Relaxed surfaces of Ti3Ta2C4 (P-3m1)

Miller indices refer to the conventional cell with roughly a = 3.1 Å, c = 12.4 Å. A slab's termination, or an adsorbate's site, needn't be the most stable one. Unless it was free, the lattice is the bulk crystal's, which may come from another functional.

A (10-13) slab with C2Ta2Ti3 beyond the crystal's formula (38 C, 20 Ta and 30 Ti atoms), relaxed in r2SCAN:
88
Lattice="6.1886 0 0 1.5471 14.7359 0 0 0 24.4632" pbc="T T F"
C 1.547 1.671 7.492
C 4.641 1.671 7.497
Ta 3.095 3.104 7.543
Ta 6.189 3.102 7.538
C 6.189 13.271 7.64
Ti 3.104 0.066 7.713
Ti 6.179 0.065 7.714
C 3.094 13.297 7.688
C 6.188 7.21 7.81
C 3.094 10.252 7.755
C 3.094 7.202 7.878
Ti 1.624 11.868 7.873
Ti 4.564 11.868 7.873
Ta 1.538 5.737 8.039
Ta 4.65 5.736 8.039
Ti 1.627 8.702 7.998
Ti 4.561 8.701 7.997
Ta 1.547 1.707 9.726
Ta 4.642 1.699 9.728
C 3.095 0.201 9.798
C 6.188 0.2 9.798
C 1.542 11.854 9.921
C 4.646 11.854 9.921
Ti 3.094 13.387 9.908
Ti 6.188 13.36 9.879
C 1.543 8.815 10.04
C 4.646 8.814 10.039
Ti 3.094 10.348 10.034
C 1.546 5.736 10.145
C 4.643 5.736 10.145
Ti 6.188 10.346 10.094
Ta 3.094 4.226 10.243
Ta 6.189 4.227 10.242
Ti 3.094 7.304 10.188
Ti 6.188 7.321 10.167
Ta 3.095 0.256 11.964
Ta 6.187 0.254 11.964
Ti 1.551 11.928 12.107
Ti 4.637 11.929 12.107
C 3.094 13.495 12.063
C 6.188 13.493 12.057
Ti 1.556 8.888 12.231
Ti 4.633 8.888 12.232
C 3.094 10.419 12.17
C 6.189 10.417 12.17
C 3.094 7.357 12.293
C 6.188 7.359 12.293
C 3.094 4.282 12.401
C 6.189 4.283 12.406
Ti 1.552 5.847 12.356
Ti 4.637 5.849 12.357
Ta 1.547 2.784 12.499
Ta 4.643 2.786 12.5
Ta 6.189 13.55 14.221
Ta 3.094 13.551 14.22
Ti 3.094 10.472 14.276
Ti 6.189 10.455 14.296
C 1.546 12.04 14.318
C 4.643 12.04 14.319
Ti 3.094 7.428 14.429
Ti 6.189 7.43 14.369
C 1.543 8.962 14.424
C 4.645 8.962 14.424
C 1.543 5.922 14.542
C 4.646 5.922 14.542
Ti 3.094 4.389 14.556
Ti 6.189 4.416 14.584
Ta 3.095 1.333 14.737
Ta 6.188 1.341 14.735
C 1.547 2.84 14.666
C 4.642 2.84 14.665
Ta 1.538 12.041 16.424
Ta 4.651 12.039 16.425
Ti 1.628 9.075 16.466
Ti 4.561 9.075 16.465
Ti 1.625 5.909 16.59
Ti 4.564 5.909 16.591
C 3.094 10.574 16.585
Ti 4.651 2.976 16.75
C 3.094 7.525 16.708
C 6.189 10.566 16.654
Ti 1.537 2.975 16.751
C 3.094 4.479 16.775
C 6.188 4.506 16.823
Ta 3.093 14.672 16.921
Ta 6.188 14.675 16.925
C 3.094 1.37 16.972
C 6.189 1.37 16.967

A (10-13) slab with C2Ta2Ti3 beyond the crystal's formula (18 C, 10 Ta and 15 Ti atoms), relaxed in r2SCAN:
43
Lattice="3.0943 0 0 1.5471 14.7359 0 0 0 24.4632" pbc="T T F"
C 1.546 1.673 7.486
Ta 3.093 3.111 7.537
C 3.094 13.287 7.642
Ti 3.093 0.108 7.705
C 3.095 7.198 7.848
Ti 1.547 11.956 7.858
Ti 1.547 8.611 8.012
Ta 1.548 5.705 8.057
Ta 1.546 1.71 9.724
C 3.094 0.207 9.789
C 1.547 11.85 9.885
Ti 3.094 13.384 9.891
C 1.547 8.816 10.024
Ti 3.094 10.344 10.093
C 1.547 5.73 10.163
Ti 3.095 7.297 10.189
Ta 3.095 4.22 10.265
Ta 3.093 0.259 11.949
C 3.094 13.494 12.046
Ti 1.547 11.937 12.103
Ti 1.547 8.888 12.232
C 3.094 10.418 12.157
C 3.094 7.358 12.306
C 3.095 4.283 12.417
Ti 1.548 5.84 12.36
Ta 1.548 2.782 12.515
Ta 3.094 13.556 14.198
Ti 3.094 10.479 14.274
C 1.547 12.047 14.3
Ti 3.094 7.433 14.37
C 1.547 8.961 14.439
Ti 3.095 4.392 14.572
C 1.548 5.927 14.579
Ta 3.095 1.331 14.739
C 1.548 2.833 14.674
Ta 1.547 12.071 16.407
Ti 1.547 9.166 16.452
Ti 1.548 5.821 16.605
C 3.094 10.579 16.615
Ti 1.548 2.933 16.758
C 3.095 4.49 16.821
Ta 3.095 14.666 16.926
C 3.095 1.367 16.977

A (10-13) slab (20 C, 10 Ta and 15 Ti atoms), relaxed in r2SCAN:
45
Lattice="3.0943 0 0 1.5471 14.7359 0 0 0 24.4632" pbc="T T F"
C 1.546 1.679 7.5
Ta 3.094 3.092 7.543
Ti 3.093 0.018 7.716
C 3.093 13.31 7.676
C 3.094 7.184 7.838
C 3.094 10.253 7.813
Ti 1.547 11.776 7.878
Ta 1.547 5.771 8.025
Ti 1.547 8.804 7.978
Ta 1.546 1.695 9.729
C 3.093 0.194 9.804
C 1.547 11.859 9.941
Ti 3.093 13.358 9.894
C 1.547 8.81 10.049
Ti 3.094 10.346 10.039
C 1.548 5.739 10.132
Ta 3.095 4.228 10.228
Ti 3.095 7.327 10.164
Ta 3.093 0.252 11.974
Ti 1.546 11.92 12.113
C 3.094 13.494 12.069
Ti 1.547 8.888 12.232
C 3.094 10.417 12.183
C 3.094 7.359 12.28
C 3.095 4.283 12.394
Ti 1.548 5.856 12.35
Ta 1.548 2.788 12.49
Ta 3.093 13.548 14.235
Ti 3.094 10.449 14.3
C 1.547 12.037 14.331
Ti 3.094 7.43 14.424
C 1.547 8.966 14.415
C 1.548 5.918 14.523
Ti 3.095 4.418 14.569
Ta 3.096 1.346 14.734
C 1.548 2.847 14.659
Ta 1.547 12.006 16.438
Ti 1.547 8.973 16.486
Ti 1.548 6 16.585
C 3.094 10.593 16.626
Ti 1.548 3.022 16.747
C 3.095 7.523 16.65
C 3.095 4.466 16.787
Ta 3.095 14.684 16.92
C 3.095 1.361 16.963

A (10-13) slab with C2Ti4 beyond the crystal's formula (42 C, 20 Ta and 34 Ti atoms), relaxed in r2SCAN:
96
Lattice="3.0943 0 0 0 29.4718 0 0 0 26.709" pbc="T T F"
C 1.547 1.694 7.505
Ta 0 3.135 7.561
Ti 0 0.158 7.723
C 0 13.341 7.673
C 1.547 28.049 7.657
C 0 7.192 7.844
C 0 10.256 7.818
Ti 1.547 14.669 7.765
Ti 1.547 11.73 7.894
Ti 0 26.764 7.88
Ta 1.547 5.782 8.039
Ti 1.547 8.793 7.99
Ta 1.547 1.715 9.749
C 0 0.214 9.819
C 1.547 14.966 9.795
Ta 0 16.46 9.76
C 1.547 11.851 9.94
Ti 0 13.356 9.9
C 0 26.566 9.876
Ti 1.547 28.125 9.925
C 0 23.529 10.043
C 1.547 5.748 10.149
C 1.547 8.808 10.058
Ti 0 10.337 10.055
C 0 20.485 10.071
Ti 1.547 25.02 10.119
Ta 0 4.248 10.248
Ti 0 7.334 10.185
Ti 1.547 22.074 10.219
Ta 1.547 19.069 10.264
Ta 0 0.25 11.984
Ta 1.547 14.968 11.964
Ti 1.547 11.908 12.103
C 0 13.478 12.058
Ti 0 26.658 12.128
C 1.547 28.221 12.084
C 0 10.403 12.179
C 1.547 25.151 12.178
C 0 7.355 12.288
Ti 1.547 8.894 12.258
C 1.547 22.095 12.294
Ti 0 23.614 12.273
C 0 4.287 12.399
Ti 1.547 5.863 12.378
C 1.547 19.025 12.368
Ti 0 20.6 12.398
Ta 1.547 2.798 12.506
Ta 0 17.506 12.457
Ta 0 13.516 14.203
Ti 0 10.451 14.331
C 1.547 12.028 14.31
Ti 1.547 25.186 14.311
C 0 26.762 14.341
Ta 1.547 28.28 14.252
C 1.547 8.96 14.421
Ti 1.547 22.172 14.436
C 0 23.691 14.415
C 1.547 5.912 14.53
Ti 0 7.421 14.452
C 0 20.635 14.531
Ti 0 4.406 14.606
C 0 17.566 14.625
Ti 1.547 19.129 14.582
Ta 0 1.347 14.745
C 1.547 2.837 14.651
Ta 1.547 16.065 14.725
Ta 0 26.718 16.445
Ti 1.547 8.981 16.524
Ta 1.547 12.066 16.462
Ti 0 23.712 16.49
C 0 10.566 16.56
Ti 0 20.766 16.59
C 1.547 25.302 16.638
Ti 1.547 5.977 16.654
C 0 7.506 16.651
C 1.547 22.257 16.666
Ti 1.547 2.959 16.809
C 0 4.463 16.769
Ti 0 17.662 16.784
C 1.547 19.22 16.833
C 0 1.349 16.914
C 1.547 16.101 16.89
Ta 1.547 29.326 16.949
Ta 0 14.6 16.96
Ti 0 7.522 18.719
Ta 0 10.533 18.671
Ti 0 4.584 18.815
Ti 1.547 19.023 18.829
Ti 0 1.645 18.944
C 1.547 6.059 18.891
C 1.547 9.123 18.865
C 1.547 2.974 19.036
Ti 1.547 16.156 18.986
Ta 1.547 13.18 19.148
C 0 17.738 19.052
C 0 14.62 19.204

A (10-13) slab with C4Ti6 beyond the crystal's formula (36 C, 16 Ta and 30 Ti atoms), relaxed in r2SCAN:
82
Lattice="3.0943 0 0 0 29.4718 0 0 0 24.4632" pbc="T T F"
C 1.547 1.695 7.584
Ta 0 3.112 7.6
C 0 13.308 7.639
Ti 1.547 14.628 7.72
C 1.547 28.093 7.741
Ti 0 0.089 7.809
C 0 7.169 7.847
C 0 10.23 7.801
C 1.547 25.031 7.822
Ti 1.547 11.695 7.87
Ti 0 26.664 7.943
Ti 1.547 8.762 7.981
Ti 0 23.763 8.005
Ta 1.547 5.757 8.054
C 1.547 14.945 9.748
Ta 0 16.435 9.702
Ta 1.547 1.719 9.822
C 0 0.23 9.907
C 1.547 11.835 9.916
Ti 0 13.334 9.871
Ti 0 10.322 10.036
C 0 20.487 10.007
C 0 23.551 10.007
C 0 26.641 10.008
Ti 1.547 28.144 9.995
C 1.547 8.798 10.051
Ti 1.547 25.123 10.087
C 1.547 5.745 10.162
Ti 0 7.323 10.18
Ta 1.547 19.055 10.193
Ti 1.547 22.046 10.192
Ta 0 4.245 10.271
Ta 1.547 14.955 11.925
C 0 13.47 12.034
Ta 0 0.283 12.095
Ti 1.547 11.905 12.082
Ti 0 26.664 12.125
Ti 1.547 8.888 12.232
C 0 10.41 12.171
C 1.547 22.096 12.24
Ti 0 23.624 12.232
C 1.547 25.152 12.223
C 1.547 28.233 12.165
C 0 7.366 12.292
C 1.547 19.015 12.298
Ti 0 20.584 12.338
C 0 4.307 12.429
Ti 1.547 5.871 12.381
Ta 0 17.493 12.369
Ta 1.547 2.821 12.538
Ta 0 13.532 14.192
Ti 0 10.454 14.283
C 1.547 12.031 14.301
Ti 1.547 25.203 14.271
Ta 1.547 28.194 14.27
Ti 0 7.454 14.428
C 1.547 8.978 14.413
Ti 1.547 22.126 14.376
C 1.547 5.942 14.547
Ti 1.547 19.104 14.469
C 0 20.608 14.455
C 0 23.698 14.456
C 0 26.762 14.456
Ti 0 4.442 14.593
Ta 1.547 16.058 14.642
C 0 17.546 14.556
C 1.547 2.832 14.715
Ta 0 1.342 14.761
Ta 1.547 12.02 16.409
Ti 1.547 9.014 16.482
Ti 0 20.584 16.52
Ti 0 23.485 16.458
Ti 1.547 6.082 16.594
C 0 10.607 16.616
C 1.547 22.217 16.641
Ti 1.547 3.148 16.743
C 0 7.546 16.663
Ti 0 17.688 16.654
C 1.547 19.156 16.722
C 0 4.469 16.824
Ta 0 14.665 16.863
C 1.547 16.082 16.879

A (10-13) slab with C4Ti6 beyond the crystal's formula (36 C, 16 Ta and 30 Ti atoms), relaxed in r2SCAN:
82
Lattice="3.0943 0 0 0 29.4718 0 0 0 26.4593" pbc="T T F"
C 0 0.087 7.568
Ti 1.547 1.443 7.658
C 0 26.449 7.693
Ti 1.547 28.032 7.791
Ti 1.547 25.158 7.893
Ta 0 3.194 9.629
C 1.547 1.71 9.688
C 0 16.406 9.665
Ta 1.547 17.819 9.681
Ti 0 0.105 9.801
C 0 13.329 9.83
C 1.547 28.063 9.83
C 0 7.243 9.918
C 0 10.295 9.927
Ti 1.547 14.766 9.888
C 1.547 21.902 9.942
C 1.547 24.972 9.892
Ti 1.547 11.816 10.022
Ti 0 26.556 9.964
Ta 1.547 5.833 10.1
Ti 1.547 8.855 10.078
Ta 0 20.478 10.148
Ti 0 23.473 10.102
Ta 1.547 1.707 11.854
Ta 0 16.428 11.897
C 0 0.215 11.955
C 1.547 14.934 11.988
Ti 1.547 28.119 11.998
C 1.547 11.88 12.096
Ti 0 13.368 12.069
Ti 1.547 25.08 12.129
C 0 26.608 12.069
C 1.547 5.77 12.209
Ti 0 7.35 12.236
C 1.547 8.838 12.157
Ti 0 10.355 12.15
C 0 23.547 12.15
Ta 0 4.25 12.282
C 0 20.476 12.254
Ti 1.547 22.049 12.291
Ta 1.547 18.967 12.353
Ta 0 0.272 14.106
Ti 1.547 11.888 14.224
C 0 13.468 14.25
Ta 1.547 14.988 14.178
Ti 0 26.662 14.169
C 1.547 28.235 14.205
Ti 1.547 8.884 14.309
C 0 10.4 14.303
Ti 0 23.631 14.33
C 1.547 25.163 14.309
Ti 1.547 5.87 14.391
C 0 7.358 14.363
C 1.547 22.103 14.39
C 0 4.304 14.471
C 1.547 19.023 14.504
Ti 0 20.591 14.462
Ta 1.547 2.81 14.562
Ta 0 17.532 14.605
Ta 1.547 28.232 16.312
Ti 0 7.423 16.437
Ti 0 10.383 16.382
Ta 0 13.406 16.359
Ti 1.547 25.237 16.357
C 1.547 8.944 16.532
C 1.547 11.995 16.541
Ti 1.547 22.155 16.496
C 0 26.808 16.517
Ti 0 4.473 16.571
C 1.547 5.909 16.629
C 0 20.647 16.629
C 0 23.738 16.567
Ti 1.547 19.134 16.658
Ta 0 1.419 16.779
C 1.547 2.832 16.794
Ta 1.547 16.044 16.83
C 0 17.529 16.771
Ti 0 23.552 18.566
Ti 0 20.678 18.668
Ti 0 17.795 18.802
C 1.547 22.261 18.766
C 1.547 19.152 18.891

A (10-13) slab with C2Ti4 beyond the crystal's formula (42 C, 20 Ta and 34 Ti atoms), relaxed in r2SCAN:
96
Lattice="3.0943 0 0 0 29.4718 0 0 0 28.7051" pbc="T T F"
C 0 0.098 7.539
Ti 1.547 1.557 7.654
Ti 1.547 28.21 7.755
Ta 0 3.189 9.623
C 1.547 1.699 9.682
C 0 16.419 9.655
Ta 1.547 17.831 9.688
C 1.547 28.006 9.731
Ti 0 0.106 9.779
C 0 13.335 9.831
C 0 7.249 9.944
C 0 10.297 9.947
Ti 1.547 14.771 9.874
C 1.547 24.951 9.917
Ti 1.547 11.808 10.027
C 1.547 21.892 9.968
Ti 0 26.448 9.97
Ta 1.547 5.834 10.117
Ti 1.547 8.851 10.102
Ti 0 23.496 10.104
Ta 0 20.481 10.173
Ta 1.547 1.684 11.827
C 0 0.185 11.914
Ta 0 16.44 11.881
C 1.547 14.94 11.966
C 0 26.581 12.021
Ti 1.547 28.091 11.965
C 1.547 11.877 12.093
Ti 0 13.372 12.054
C 1.547 5.761 12.213
C 1.547 8.834 12.173
Ti 0 10.366 12.179
C 0 23.534 12.17
Ti 1.547 25.058 12.158
Ta 0 4.241 12.296
Ti 0 7.35 12.27
C 0 20.469 12.282
Ti 1.547 22.047 12.302
Ta 1.547 18.962 12.386
Ta 0 0.239 14.057
Ta 1.547 14.989 14.134
C 0 13.496 14.235
Ti 0 26.652 14.203
C 1.547 28.219 14.163
C 0 10.42 14.322
Ti 1.547 11.923 14.267
C 1.547 25.153 14.289
Ti 1.547 5.854 14.438
C 0 7.357 14.383
Ti 1.547 8.888 14.353
C 1.547 22.096 14.416
Ti 0 23.624 14.353
C 0 4.28 14.47
C 1.547 19.029 14.542
Ti 0 20.596 14.502
Ta 1.547 2.787 14.571
Ta 0 17.538 14.648
Ta 1.547 28.286 16.319
Ti 0 10.426 16.435
Ta 0 13.536 16.409
Ti 1.547 25.201 16.403
C 0 26.779 16.424
Ti 0 7.41 16.526
C 1.547 8.942 16.532
C 1.547 12.016 16.492
Ti 1.547 22.19 16.547
C 0 23.714 16.535
C 1.547 5.9 16.613
C 1.547 2.837 16.74
Ti 0 4.405 16.652
Ti 1.547 19.158 16.741
C 0 20.668 16.684
Ta 0 1.336 16.824
C 0 17.591 16.792
Ta 1.547 16.093 16.878
Ta 0 26.768 18.532
Ti 1.547 8.925 18.603
Ta 1.547 11.943 18.588
Ti 0 23.753 18.601
Ti 1.547 5.969 18.678
Ti 0 20.801 18.735
C 1.547 25.356 18.738
Ti 1.547 3.005 18.831
C 0 7.479 18.758
C 0 10.528 18.761
C 1.547 22.297 18.788
C 0 4.441 18.874
Ti 0 17.67 18.926
C 1.547 16.077 19.023
C 1.547 19.242 18.974
Ta 1.547 29.417 19.018
C 0 1.357 19.05
Ta 0 14.587 19.082
Ti 1.547 19.038 20.951
Ti 1.547 16.22 21.051
C 0 17.679 21.166

A (10-13) slab with Ti4 beyond the crystal's formula (40 C, 20 Ta and 34 Ti atoms), relaxed in r2SCAN:
94
Lattice="3.0943 0 0 0 29.4718 0 0 0 28.7051" pbc="T T F"
C 0 0.096 7.543
Ti 1.547 1.556 7.663
Ti 1.547 28.213 7.757
Ta 0 3.181 9.63
C 0 16.424 9.63
C 1.547 1.69 9.695
Ta 1.547 17.862 9.679
C 1.547 28.003 9.736
Ti 0 0.101 9.785
C 0 13.309 9.792
Ti 1.547 14.865 9.852
C 1.547 24.955 9.916
C 0 7.262 9.955
Ti 1.547 11.98 10.006
C 1.547 21.903 9.962
Ti 0 26.45 9.974
Ta 1.547 5.765 10.146
Ti 1.547 8.666 10.131
Ti 0 23.503 10.102
Ta 0 20.493 10.167
Ta 1.547 1.674 11.838
C 0 0.179 11.921
C 1.547 14.959 11.942
Ta 0 16.46 11.866
C 1.547 11.869 12.034
Ti 0 13.4 12.045
C 0 26.579 12.024
Ti 1.547 28.086 11.97
C 1.547 8.838 12.148
C 1.547 5.743 12.242
Ti 0 10.365 12.235
C 0 23.538 12.169
Ti 1.547 25.059 12.159
Ta 0 4.221 12.336
Ti 0 7.319 12.292
C 0 20.479 12.277
Ti 1.547 22.054 12.299
Ta 1.547 18.976 12.383
Ta 0 0.229 14.063
Ta 1.547 15.003 14.103
C 0 13.503 14.209
Ti 0 26.646 14.206
C 1.547 28.212 14.168
C 0 10.423 14.297
Ti 1.547 11.944 14.259
C 1.547 25.15 14.291
Ti 1.547 5.833 14.446
C 0 7.354 14.408
Ti 1.547 8.888 14.353
C 1.547 22.099 14.414
Ti 0 23.624 14.353
C 0 4.273 14.496
C 1.547 19.037 14.537
Ti 0 20.603 14.5
Ta 1.547 2.773 14.602
Ta 0 17.547 14.642
Ta 1.547 28.272 16.322
Ti 0 10.457 16.413
Ta 0 13.556 16.369
Ti 1.547 25.195 16.406
C 0 26.769 16.428
Ti 0 7.411 16.47
C 1.547 12.034 16.463
Ti 1.547 22.19 16.546
C 0 23.71 16.536
C 1.547 8.938 16.558
Ti 0 4.376 16.66
C 1.547 5.908 16.671
Ti 1.547 19.163 16.735
C 0 20.669 16.681
Ta 0 1.317 16.839
C 1.547 2.818 16.763
C 0 17.598 16.784
Ta 1.547 16.102 16.867
Ta 0 26.756 18.538
Ti 1.547 9.11 18.574
Ta 1.547 12.011 18.559
Ti 0 23.745 18.603
Ti 1.547 5.796 18.699
C 0 10.515 18.75
Ti 0 20.798 18.731
C 1.547 25.345 18.743
C 1.547 22.293 18.789
Ti 1.547 2.912 18.853
C 0 4.468 18.913
Ti 0 17.676 18.92
C 1.547 16.086 19.01
C 1.547 19.245 18.97
Ta 1.547 29.387 19.026
C 0 1.352 19.075
Ta 0 14.595 19.075
Ti 1.547 19.035 20.948
Ti 1.547 16.22 21.042
C 0 17.68 21.162
